Relaxed structures: Sr4P2ClBr

In Sr4P2ClBr, one Sr atom in 16 (next to 1 Br, 2 Cl and 3 P) was replaced by K, Ag or La. All runs used one cell of 32 atoms, in which the atoms and the lattice relaxed.

Sr4P2ClBr (P2/m), relaxed in r2SCAN+D3(BJ)-ATM:
{"group": "P2/m", "cell": {"a": 7.631, "b": 4.428, "c": 7.669, "beta": 109.58}, "sites": [["Br", "1e", 0.5, 0.5, 0], ["Cl", "1g", 0.5, 0, 0.5], ["P", "1a", 0, 0, 0], ["P", "1f", 0, 0.5, 0.5], ["Sr", "2m", 0.2138, 0, 0.7359], ["Sr", "2n", 0.2156, 0.5, 0.2406]]}

Sr4P2ClBr (P2/m), relaxed in HSE12s:
{"group": "P2/m", "cell": {"a": 7.699, "b": 4.444, "c": 7.71, "beta": 109.47}, "sites": [["Br", "1f", 0, 0.5, 0.5], ["Cl", "1g", 0.5, 0, 0.5], ["P", "1a", 0, 0, 0], ["P", "1e", 0.5, 0.5, 0], ["Sr", "2m", 0.2647, 0, 0.789], ["Sr", "2n", 0.2396, 0.5, 0.2127]]}

K substituting for Sr (next to 1 Br, 2 Cl and 3 P) in Sr4P2ClBr (P2/m), 1 in 16, spin-polarized, relaxed in r2SCAN:
32
Lattice="0 8.8567 0 -5.1492 -4.4284 -7.2957 -10.3044 0 7.2925" pbc="T T T"
Br -6.443 2.214 -3.659
Br -6.548 -2.214 -3.631
Sr -1.383 6.643 -1.681
Sr -9.013 -2.214 -1.588
Sr -5.157 0.01 -1.561
Sr -9.039 2.214 -1.567
Sr -1.303 2.214 -1.552
Sr -5.157 4.419 -1.561
Sr -12.859 0.004 -1.542
Sr -12.859 4.425 -1.542
P -11.547 -2.214 -0.056
P -7.729 0.007 -0.003
P -11.58 2.214 -0.004
P -3.863 2.214 0.003
P -7.729 4.422 -0.003
P -3.879 6.643 -0.044
Sr -10.315 -0.001 1.542
Sr -2.606 -0.015 1.539
Sr -10.315 4.43 1.542
Sr -2.606 4.443 1.539
Sr -6.426 6.643 1.548
Sr -14.089 2.214 1.604
Sr -6.426 2.214 1.564
K -14.128 -2.214 1.8
Cl -5.146 4.46 3.622
Br -9.011 6.643 3.626
Cl -5.146 8.825 3.622
Cl -12.805 0.131 3.703
Br -9.004 2.214 3.657
Cl -12.805 4.297 3.703
P -10.325 4.537 7.253
P -10.325 8.748 7.253

K substituting for Sr (next to 1 Br, 2 Cl and 3 P) in Sr4P2ClBr (P2/m), 1 in 16, spin-polarized, relaxed in PBEsol:
32
Lattice="0 8.7522 0 -5.0714 -4.3761 -7.2056 -10.1501 0 7.2035" pbc="T T T"
Br -6.448 -2.188 -3.58
Br -6.35 2.188 -3.613
Sr -1.345 6.564 -1.66
Sr -8.878 -2.188 -1.588
Sr -5.072 0.009 -1.559
Sr -8.907 2.188 -1.563
Sr -5.072 4.368 -1.559
Sr -12.668 0.004 -1.534
Sr -1.276 2.188 -1.541
Sr -12.668 4.372 -1.534
P -11.363 -2.188 -0.048
P -7.617 0.005 -0.005
P -11.407 2.188 -0.002
P -3.813 2.188 0.004
P -7.617 4.371 -0.005
P -3.821 6.564 -0.04
Sr -10.167 0.004 1.546
Sr -2.561 -0.012 1.529
Sr -10.167 4.372 1.546
Sr -2.561 4.388 1.529
Sr -6.33 6.564 1.542
Sr -13.894 2.188 1.587
Sr -6.332 2.188 1.557
K -13.918 -2.188 1.777
Br -8.862 2.188 3.61
Cl -5.074 4.404 3.579
Br -8.87 6.564 3.581
Cl -5.074 8.724 3.579
Cl -12.614 0.135 3.662
Cl -12.614 4.241 3.662
P -10.17 4.473 7.162
P -10.17 8.655 7.162

K substituting for Sr (next to 1 Br, 2 Cl and 3 P) in Sr4P2ClBr (P2/m), 1 in 16, spin-polarized, relaxed in r2SCAN+D3(BJ)-ATM:
32
Lattice="0 8.8168 0 -5.1292 -4.4084 -7.2405 -10.2493 0 7.2266" pbc="T T T"
Br -6.513 -2.204 -3.609
Br -6.415 2.204 -3.636
Sr -1.376 6.613 -1.679
Sr -8.973 -2.204 -1.589
Sr -5.129 0.009 -1.564
Sr -8.994 2.204 -1.57
Sr -5.129 4.399 -1.564
Sr -12.794 0.003 -1.549
Sr -1.293 2.204 -1.545
Sr -12.794 4.406 -1.549
P -11.494 -2.204 -0.06
P -7.691 0.007 -0.009
P -11.523 2.204 -0.012
P -3.844 2.204 0
P -7.691 4.402 -0.009
P -3.859 6.613 -0.046
Sr -10.268 -0.002 1.533
Sr -2.594 -0.015 1.534
Sr -10.268 4.41 1.533
Sr -2.594 4.423 1.534
Sr -6.395 6.613 1.54
Sr -14.02 2.204 1.59
Sr -6.394 2.204 1.557
K -14.059 -2.204 1.781
Br -8.959 2.204 3.622
Cl -5.123 4.438 3.591
Br -8.966 6.613 3.591
Cl -5.123 8.787 3.591
Cl -12.743 0.132 3.664
Cl -12.743 4.277 3.664
P -10.269 4.517 7.189
P -10.269 8.709 7.189

K substituting for Sr (next to 1 Br, 2 Cl and 3 P) in Sr4P2ClBr (P2/m), 1 in 16, spin-polarized, relaxed in HSE06:
32
Lattice="0 8.8336 0 -5.1616 -4.4168 -7.3408 -10.3327 0 7.34" pbc="T T T"
Br -6.567 -2.208 -3.654
Br -6.449 2.208 -3.682
Sr -1.428 6.625 -1.709
Sr -9.035 -2.208 -1.57
Sr -9.06 2.208 -1.552
Sr -1.318 2.208 -1.556
Sr -12.89 -0.001 -1.529
Sr -5.185 0.014 -1.547
Sr -12.89 4.417 -1.529
Sr -5.185 4.403 -1.547
P -11.581 -2.208 -0.063
P -7.74 0.011 0.002
P -11.609 2.208 0.002
P -3.859 2.208 0.006
P -7.74 4.406 0.002
P -0.031 4.562 -0.042
P -3.897 6.625 -0.049
P -0.031 8.688 -0.042
Sr -10.33 -0.016 1.523
Sr -2.622 -0.026 1.537
Sr -10.33 4.432 1.523
Sr -2.622 4.443 1.537
Sr -6.443 6.625 1.545
Sr -14.101 2.208 1.617
Sr -6.437 2.208 1.563
K -14.162 -2.208 1.786
Cl -5.149 4.459 3.636
Cl -5.149 8.791 3.636
Cl -12.836 0.138 3.739
Br -9.033 2.208 3.691
Cl -12.836 4.278 3.739
Br -9.042 6.625 3.65

K substituting for Sr (next to 1 Br, 2 Cl and 3 P) in Sr4P2ClBr (P2/m), 1 in 16, spin-polarized, relaxed in HSE12s:
32
Lattice="0 8.8282 0 -5.1598 -4.4141 -7.3172 -10.3288 0 7.3162" pbc="T T T"
Br -6.447 2.207 -3.67
Br -6.565 -2.207 -3.643
Sr -1.429 6.621 -1.71
Sr -9.031 -2.207 -1.568
Sr -9.058 2.207 -1.551
Sr -1.318 2.207 -1.555
Sr -12.886 -0.001 -1.527
Sr -5.184 0.014 -1.546
Sr -12.886 4.415 -1.527
Sr -5.184 4.4 -1.546
P -11.577 -2.207 -0.062
P -3.896 6.621 -0.05
P -7.737 0.011 0.003
P -11.605 2.207 0.002
P -3.857 2.207 0.005
P -7.737 4.403 0.003
P -0.031 4.56 -0.042
P -0.031 8.683 -0.042
Sr -10.327 -0.016 1.522
Sr -2.622 -0.027 1.536
Sr -10.327 4.43 1.522
Sr -2.622 4.441 1.536
Sr -6.44 6.621 1.545
Sr -14.094 2.207 1.618
Sr -6.434 2.207 1.563
K -14.155 -2.207 1.786
Cl -5.145 4.457 3.624
Br -9.039 6.621 3.639
Cl -5.145 8.785 3.624
Cl -12.829 0.141 3.726
Br -9.031 2.207 3.679
Cl -12.829 4.273 3.726

Ag substituting for Sr (next to 1 Br, 2 Cl and 3 P) in Sr4P2ClBr (P2/m), 1 in 16, spin-polarized, relaxed in r2SCAN:
32
Lattice="0 8.8245 0 -5.0903 -4.4122 -7.3393 -10.1402 0 7.303" pbc="T T T"
Cl -10.174 0.021 -3.658
Cl -10.174 4.391 -3.658
Br -6.467 -2.206 -3.572
Br -6.333 2.206 -3.635
Sr -8.92 -2.206 -1.557
Sr -12.658 0.035 -1.635
Sr -1.326 2.206 -1.598
Sr -12.658 4.378 -1.635
Sr -1.283 6.618 -1.589
Sr -5.045 -0.026 -1.541
Sr -8.887 2.206 -1.549
Sr -5.045 4.438 -1.541
P -11.516 -2.206 -0.039
P -15.179 -0.006 -0.018
P -7.646 -0.013 0.033
P -11.437 2.206 -0.026
P -3.813 2.206 0.041
P -15.179 4.418 -0.018
P -7.646 4.425 0.033
P -3.745 6.618 0.056
Ag -14.019 -2.206 0.424
Sr -10.26 -0.004 1.582
Sr -2.503 0.046 1.62
Sr -13.89 2.206 1.639
Sr -6.354 2.206 1.583
Sr -10.26 4.416 1.582
Sr -2.503 4.366 1.62
Sr -6.32 6.618 1.584
Br -8.875 2.206 3.641
Br -8.897 6.618 3.637
Cl -12.567 0.166 3.768
Cl -12.567 4.247 3.768

Ag substituting for Sr (next to 1 Br, 2 Cl and 3 P) in Sr4P2ClBr (P2/m), 1 in 16, spin-polarized, relaxed in PBEsol:
32
Lattice="0 8.703 0 -5.0229 -4.3515 -7.2538 -10.0034 0 7.2161" pbc="T T T"
Cl -10.034 0.023 -3.617
Br -6.247 2.176 -3.589
Cl -10.034 4.329 -3.617
Br -6.376 -2.176 -3.523
Sr -12.488 0.034 -1.635
Sr -1.31 2.176 -1.593
Sr -12.488 4.317 -1.635
Sr -1.261 6.527 -1.575
Sr -8.806 -2.176 -1.547
Sr -4.975 -0.027 -1.53
Sr -8.767 2.176 -1.542
Sr -4.975 4.378 -1.53
P -11.361 -2.176 -0.044
P -14.976 -0.006 -0.022
P -7.543 -0.012 0.036
P -11.286 2.176 -0.028
P -3.761 2.176 0.044
P -14.976 4.357 -0.022
P -7.543 4.364 0.036
P -3.692 6.527 0.063
Ag -13.826 -2.176 0.398
Sr -10.126 -0.006 1.573
Sr -2.467 0.046 1.615
Sr -13.707 2.176 1.628
Sr -6.267 2.176 1.58
Sr -2.467 4.306 1.615
Sr -10.126 4.358 1.573
Sr -6.233 6.527 1.581
Br -8.761 2.176 3.592
Br -8.779 6.527 3.589
Cl -12.407 0.159 3.723
Cl -12.407 4.193 3.723

Ag substituting for Sr (next to 1 Br, 2 Cl and 3 P) in Sr4P2ClBr (P2/m), 1 in 16, spin-polarized, relaxed in r2SCAN+D3(BJ)-ATM:
32
Lattice="0 8.7862 0 -5.0641 -4.3931 -7.277 -10.0915 0 7.2434" pbc="T T T"
Cl -10.125 0.017 -3.627
Br -6.305 2.197 -3.603
Cl -10.125 4.377 -3.627
Br -6.423 -2.197 -3.547
Sr -8.879 -2.197 -1.552
Sr -12.596 0.033 -1.626
Sr -1.315 2.197 -1.587
Sr -12.596 4.36 -1.626
Sr -1.277 6.59 -1.587
Sr -5.016 -0.028 -1.54
Sr -8.843 2.197 -1.546
Sr -5.016 4.421 -1.54
P -11.458 -2.197 -0.031
P -15.104 -0.002 -0.012
P -7.607 -0.013 0.032
P -11.38 2.197 -0.025
P -3.793 2.197 0.04
P -15.104 4.395 -0.012
P -7.607 4.406 0.032
P -3.726 6.59 0.059
Ag -13.951 -2.197 0.446
Sr -10.208 -0.004 1.579
Sr -2.491 0.045 1.616
Sr -13.822 2.197 1.638
Sr -6.32 2.197 1.58
Sr -2.491 4.348 1.616
Sr -10.208 4.397 1.579
Sr -6.287 6.59 1.581
Br -8.837 2.197 3.614
Br -8.855 6.59 3.606
Cl -12.517 0.153 3.733
Cl -12.517 4.24 3.733

Ag substituting for Sr (next to 1 Br, 2 Cl and 3 P) in Sr4P2ClBr (P2/m), 1 in 16, spin-polarized, relaxed in HSE06:
32
Lattice="0 8.8341 0 -5.0875 -4.417 -7.3784 -10.135 0 7.3421" pbc="T T T"
Cl -10.177 0.027 -3.677
Br -6.326 2.209 -3.656
Cl -10.177 4.39 -3.677
Br -6.484 -2.209 -3.581
Sr -8.916 -2.209 -1.55
Sr -12.647 0.042 -1.634
Sr -1.33 2.209 -1.606
Sr -12.647 4.375 -1.634
Sr -1.275 6.626 -1.582
Sr -5.047 -0.025 -1.529
Sr -8.882 2.209 -1.54
Sr -5.047 4.442 -1.529
P -11.515 -2.209 -0.046
P -15.165 0 -0.023
P -7.645 -0.014 0.033
P -11.428 2.209 -0.025
P -3.81 2.209 0.042
P -15.165 4.417 -0.023
P -7.645 4.431 0.033
P -3.739 6.626 0.053
Ag -14.028 -2.209 0.447
Sr -10.257 -0.002 1.574
Sr -2.497 0.047 1.611
Sr -13.882 2.209 1.627
Sr -6.355 2.209 1.575
Sr -10.257 4.419 1.574
Sr -2.497 4.37 1.611
Sr -6.317 6.626 1.576
Br -8.861 2.209 3.66
Br -8.896 6.626 3.654
Cl -12.547 0.173 3.794
Cl -12.547 4.244 3.794

Ag substituting for Sr (next to 1 Br, 2 Cl and 3 P) in Sr4P2ClBr (P2/m), 1 in 16, spin-polarized, relaxed in HSE12s:
32
Lattice="0 8.8309 0 -5.0859 -4.4154 -7.3547 -10.1349 0 7.3207" pbc="T T T"
Cl -10.175 0.027 -3.665
Cl -10.175 4.389 -3.665
Br -6.483 -2.208 -3.573
Br -6.326 2.208 -3.646
Sr -8.913 -2.208 -1.551
Sr -12.645 0.04 -1.626
Sr -1.328 2.208 -1.599
Sr -12.645 4.375 -1.626
Sr -1.282 6.623 -1.593
Sr -5.047 -0.024 -1.53
Sr -8.882 2.208 -1.539
Sr -5.047 4.439 -1.53
P -11.505 -2.208 -0.043
P -15.167 0.005 -0.022
P -7.643 -0.014 0.033
P -11.425 2.208 -0.023
P -3.812 2.208 0.04
P -15.167 4.41 -0.022
P -7.643 4.43 0.033
P -3.741 6.623 0.05
Ag -14.023 -2.208 0.47
Sr -10.253 -0.001 1.576
Sr -2.5 0.045 1.608
Sr -13.879 2.208 1.63
Sr -6.354 2.208 1.575
Sr -10.253 4.417 1.576
Sr -2.5 4.37 1.608
Sr -6.317 6.623 1.575
Br -8.893 6.623 3.644
Br -8.86 2.208 3.653
Cl -12.544 0.177 3.784
Cl -12.544 4.238 3.784

La substituting for Sr (next to 1 Br, 2 Cl and 3 P) in Sr4P2ClBr (P2/m), 1 in 16, relaxed in r2SCAN:
32
Lattice="0 8.853 0 -5.1113 -4.4265 -7.2199 -10.2231 0 7.2127" pbc="T T T"
Br -6.393 -2.213 -3.619
Br -6.377 2.213 -3.62
Sr -8.977 -2.213 -1.552
Sr -12.743 0.022 -1.595
Sr -8.952 2.213 -1.565
Sr -1.324 2.213 -1.594
Sr -12.743 4.404 -1.595
Sr -5.099 -0.009 -1.546
Sr -5.099 4.435 -1.546
Sr -1.277 6.64 -1.53
P -15.288 -4.367 0.038
P -11.586 -2.213 0.026
P -15.288 -0.06 0.038
P -7.681 -0.009 -0.003
P -11.507 2.213 -0.02
P -3.83 2.213 -0.011
P -7.681 4.435 -0.003
P -3.808 6.64 0.005
La -14.05 -2.213 1.466
Sr -10.245 0.016 1.546
Sr -6.383 2.213 1.541
Sr -10.245 4.411 1.546
Sr -6.375 6.64 1.549
Sr -2.587 0.014 1.563
Sr -14.002 2.213 1.584
Sr -2.587 4.412 1.563
Cl -12.749 -0.003 3.6
Cl -5.122 0.01 3.614
Br -8.951 2.213 3.607
Cl -12.749 4.429 3.6
Cl -5.122 4.416 3.614
Br -8.978 6.64 3.61

La substituting for Sr (next to 1 Br, 2 Cl and 3 P) in Sr4P2ClBr (P2/m), 1 in 16, relaxed in PBEsol:
32
Lattice="0 8.7365 0 -5.0455 -4.3683 -7.1164 -10.0881 0 7.107" pbc="T T T"
Br -6.3 -2.184 -3.571
Br -6.291 2.184 -3.568
Sr -12.574 0.021 -1.587
Sr -8.836 2.184 -1.559
Sr -1.306 2.184 -1.582
Sr -12.574 4.347 -1.587
Sr -8.859 -2.184 -1.546
Sr -5.031 -0.008 -1.538
Sr -5.031 4.377 -1.538
Sr -1.26 6.552 -1.521
P -15.087 -4.306 0.035
P -11.436 -2.184 0.027
P -15.087 -0.062 0.035
P -7.581 -0.009 -0.006
P -11.356 2.184 -0.019
P -3.778 2.184 -0.011
P -7.581 4.377 -0.006
P -3.757 6.552 0.007
La -13.863 -2.184 1.47
Sr -10.11 0.015 1.536
Sr -6.299 2.184 1.532
Sr -10.11 4.354 1.536
Sr -6.291 6.552 1.54
Sr -2.554 0.013 1.555
Sr -13.82 2.184 1.571
Sr -2.554 4.355 1.555
Cl -12.594 -0.016 3.537
Cl -12.594 4.385 3.537
Cl -5.056 0.011 3.56
Br -8.832 2.184 3.555
Cl -5.056 4.358 3.56
Br -8.855 6.552 3.557

La substituting for Sr (next to 1 Br, 2 Cl and 3 P) in Sr4P2ClBr (P2/m), 1 in 16, relaxed in r2SCAN+D3(BJ)-ATM:
32
Lattice="0 8.8159 0 -5.0906 -4.4079 -7.1592 -10.177 0 7.1489" pbc="T T T"
Br -6.375 -2.204 -3.585
Br -6.35 2.204 -3.59
Sr -8.936 -2.204 -1.552
Sr -12.685 0.023 -1.594
Sr -8.913 2.204 -1.565
Sr -1.316 2.204 -1.586
Sr -12.685 4.385 -1.594
Sr -5.076 -0.009 -1.543
Sr -5.076 4.416 -1.543
Sr -1.271 6.612 -1.526
P -15.221 -4.35 0.034
P -11.534 -2.204 0.022
P -15.221 -0.058 0.034
P -7.647 -0.008 -0.004
P -11.456 2.204 -0.022
P -3.813 2.204 -0.011
P -7.647 4.416 -0.004
P -3.791 6.612 0.004
La -13.985 -2.204 1.464
Sr -10.2 0.015 1.539
Sr -6.354 2.204 1.537
Sr -10.2 4.392 1.539
Sr -6.347 6.612 1.545
Sr -2.577 0.013 1.559
Sr -13.94 2.204 1.578
Sr -2.577 4.395 1.559
Cl -12.697 -0.007 3.563
Cl -5.098 0.008 3.581
Br -8.912 2.204 3.573
Cl -12.697 4.415 3.563
Cl -5.098 4.4 3.581
Br -8.935 6.612 3.575

La substituting for Sr (next to 1 Br, 2 Cl and 3 P) in Sr4P2ClBr (P2/m), 1 in 16, relaxed in HSE06:
32
Lattice="0 8.8491 0 -5.11 -4.4246 -7.2638 -10.2168 0 7.2541" pbc="T T T"
Cl -10.229 -4.415 -3.626
Br -6.378 -2.212 -3.647
Cl -10.229 -0.009 -3.626
Br -6.37 2.212 -3.639
Sr -12.742 0.024 -1.593
Sr -8.946 2.212 -1.559
Sr -1.319 2.212 -1.582
Sr -12.742 4.4 -1.593
Sr -8.971 -2.212 -1.543
Sr -5.096 -0.008 -1.538
Sr -5.096 4.432 -1.538
Sr -1.273 6.637 -1.52
P -15.279 -4.367 0.035
P -11.582 -2.212 0.024
P -15.279 -0.058 0.035
P -7.678 -0.009 -0.003
P -11.495 2.212 -0.025
P -3.828 2.212 -0.008
P -7.678 4.434 -0.003
P -3.807 6.637 0.007
La -14.042 -2.212 1.451
Sr -10.242 0.017 1.541
Sr -6.381 2.212 1.534
Sr -10.242 4.408 1.541
Sr -6.373 6.637 1.541
Sr -2.579 0.013 1.556
Sr -13.992 2.212 1.576
Sr -2.579 4.411 1.556
Cl -12.755 -0.006 3.607
Br -8.949 2.212 3.627
Cl -12.755 4.431 3.607
Br -8.976 6.637 3.633
